Relaxed surfaces of Ni3GeIn2 (P6/mmm)

Miller indices refer to the conventional cell with roughly a = 5.0 Å, c = 4.4 Å. A slab's termination, or an adsorbate's site, needn't be the most stable one. Unless it was free, the lattice is the bulk crystal's, which may come from another functional.

A (0001) slab (2 Ge, 4 In and 6 Ni atoms), relaxed in RPBE with the first 6 atoms held:
12
Lattice="5.0944 0 0 -2.5472 4.4119 0 0 0 21.1968" pbc="T T F"
In 2.547 1.471 5.804
In 0 2.941 5.804
Ge 0 0 8.206
Ni 2.547 0 8.206
Ni -1.274 2.206 8.206
Ni 1.274 2.206 8.206
In 2.547 1.471 10.491
In 0 2.941 10.491
Ni 2.547 0 12.707
Ni -1.274 2.206 12.707
Ni 1.274 2.206 12.707
Ge 0 0 12.967

A (0001) slab (2 Ge, 4 In and 6 Ni atoms), relaxed in RPBE with the first 6 atoms held:
12
Lattice="5.0944 0 0 -2.5472 4.4119 0 0 0 21.1968" pbc="T T F"
Ge 0 0 5.73
Ni 2.547 0 5.99
Ni -1.274 2.206 5.99
Ni 1.274 2.206 5.99
In 2.547 1.471 8.206
In 0 2.941 8.206
Ni 2.547 0 10.478
Ni -1.274 2.206 10.478
Ni 1.274 2.206 10.478
Ge 0 0 10.594
In 2.547 1.471 12.893
In 0 2.941 12.893

A (0001) slab with H added as an adsorbate (6 Ge, 1 H, 12 In and 18 Ni atoms), relaxed in RPBE with the first 18 atoms held:
37
Lattice="0 8.8238 0 -7.6416 4.4119 0 0 0 21.1968" pbc="T T F"
In -2.547 1.471 5.804
In -5.094 2.941 5.804
In 0 2.941 5.804
In -5.094 5.883 5.804
In 0 5.883 5.804
In -2.547 7.353 5.804
Ge 0 0 8.206
Ni -3.821 2.206 8.206
Ni -1.274 2.206 8.206
Ni -5.094 4.412 8.206
Ge -2.547 4.412 8.206
Ni 0 4.412 8.206
Ni -6.368 6.618 8.206
Ni -3.821 6.618 8.206
Ni -1.274 6.618 8.206
Ge -5.094 8.824 8.206
Ni -2.547 8.824 8.206
Ni -6.368 11.03 8.206
In -2.547 1.471 10.497
In -5.082 2.934 10.486
In -0.013 2.934 10.486
In -5.094 5.883 10.471
In 0 5.883 10.471
In -2.547 7.368 10.486
Ni -5.077 4.411 12.683
Ni -0.018 4.411 12.683
Ni -6.377 6.603 12.683
Ni -3.829 6.633 12.683
Ni -1.265 6.633 12.683
Ni -6.359 11.015 12.683
Ni -3.829 2.211 12.761
Ni -1.265 2.211 12.761
Ni -2.547 8.814 12.761
Ge -7.597 4.386 12.945
Ge -2.547 4.463 12.945
Ge -5.139 8.798 12.945
H -2.547 1.471 13.584

A (0001) slab with Cl added as an adsorbate (1 Cl, 6 Ge, 12 In and 18 Ni atoms), relaxed in RPBE with the first 18 atoms held:
37
Lattice="0 8.8238 0 -7.6416 4.4119 0 0 0 21.1968" pbc="T T F"
In -2.547 1.471 5.804
In -5.094 2.941 5.804
In 0 2.941 5.804
In -5.094 5.883 5.804
In 0 5.883 5.804
In -2.547 7.353 5.804
Ge 0 0 8.206
Ni -3.821 2.206 8.206
Ni -1.274 2.206 8.206
Ni -5.094 4.412 8.206
Ge -2.547 4.412 8.206
Ni 0 4.412 8.206
Ni -6.368 6.618 8.206
Ni -3.821 6.618 8.206
Ni -1.274 6.618 8.206
Ge -5.094 8.824 8.206
Ni -2.547 8.824 8.206
Ni -6.368 11.03 8.206
In -2.571 1.484 10.489
In -5.094 2.941 10.523
In 0 2.941 10.452
In -5.094 5.855 10.489
In -2.547 7.353 10.458
In -7.618 10.308 10.489
Ni -1.266 2.216 12.668
Ni -6.381 6.62 12.668
Ni -3.788 6.569 12.671
Ni -1.248 6.67 12.671
Ni -7.637 8.812 12.668
Ni -2.606 8.82 12.671
Ni -3.769 2.248 12.775
Ni -5.156 4.436 12.775
Ni -6.358 10.964 12.775
Ge -2.452 4.469 12.903
Ge -5.092 8.713 12.903
Ge -0.097 8.877 12.903
Cl -5.094 2.941 14.607

A (0001) slab with Cl added as an adsorbate (1 Cl, 6 Ge, 12 In and 18 Ni atoms), relaxed in RPBE with the first 18 atoms held:
37
Lattice="0 8.8238 0 -7.6416 4.4119 0 0 0 21.1968" pbc="T T F"
Ge 0 0 5.73
Ge -2.547 4.412 5.73
Ge -5.094 8.824 5.73
Ni -3.821 2.206 5.99
Ni -1.274 2.206 5.99
Ni -5.094 4.412 5.99
Ni 0 4.412 5.99
Ni -6.368 6.618 5.99
Ni -3.821 6.618 5.99
Ni -1.274 6.618 5.99
Ni -2.547 8.824 5.99
Ni -6.368 11.03 5.99
In -2.547 1.471 8.206
In -5.094 2.941 8.206
In 0 2.941 8.206
In -5.094 5.883 8.206
In 0 5.883 8.206
In -2.547 7.353 8.206
Ni -3.804 2.235 10.454
Ni -1.243 2.176 10.474
Ni -5.135 4.424 10.474
Ge -2.547 4.412 10.525
Ni -1.294 6.583 10.457
Ni -3.854 6.654 10.474
Ni -7.594 8.814 10.474
Ni -2.543 8.823 10.457
Ni -6.371 11.033 10.457
Ni -6.368 6.618 10.574
Ge -0.012 8.803 10.593
Ge -5.079 8.85 10.592
In -0.2 3.059 12.884
In -4.892 5.768 12.884
In 0 5.945 12.877
In -2.493 7.385 12.877
In -2.6 10.266 12.873
In -5.093 11.705 12.873
Cl -6.359 6.633 14.921

A (0001) slab with Cl added as an adsorbate (1 Cl, 6 Ge, 12 In and 18 Ni atoms), relaxed in RPBE with the first 18 atoms held:
37
Lattice="0 8.8238 0 -7.6416 4.4119 0 0 0 21.1968" pbc="T T F"
In -2.547 1.471 5.804
In -5.094 2.941 5.804
In 0 2.941 5.804
In -5.094 5.883 5.804
In 0 5.883 5.804
In -2.547 7.353 5.804
Ge 0 0 8.206
Ni -3.821 2.206 8.206
Ni -1.274 2.206 8.206
Ni -5.094 4.412 8.206
Ge -2.547 4.412 8.206
Ni 0 4.412 8.206
Ni -6.368 6.618 8.206
Ni -3.821 6.618 8.206
Ni -1.274 6.618 8.206
Ge -5.094 8.824 8.206
Ni -2.547 8.824 8.206
Ni -6.368 11.03 8.206
In -2.549 1.475 10.48
In -0.003 2.945 10.48
In -5.092 5.88 10.48
In -2.546 7.349 10.48
In -7.625 10.297 10.504
In -5.105 11.753 10.504
Ni -3.795 2.215 12.697
Ni -1.286 2.228 12.705
Ni -5.078 4.427 12.677
Ni -0.021 4.395 12.697
Ni -6.366 6.637 12.692
Ni -3.822 6.62 12.695
Ni -1.295 6.611 12.677
Ni -2.565 8.831 12.692
Ni -6.348 10.994 12.775
Ge -0.027 0.046 12.956
Ge -2.549 4.414 12.954
Ge -5.079 8.798 12.961
Cl -6.843 11.853 14.94
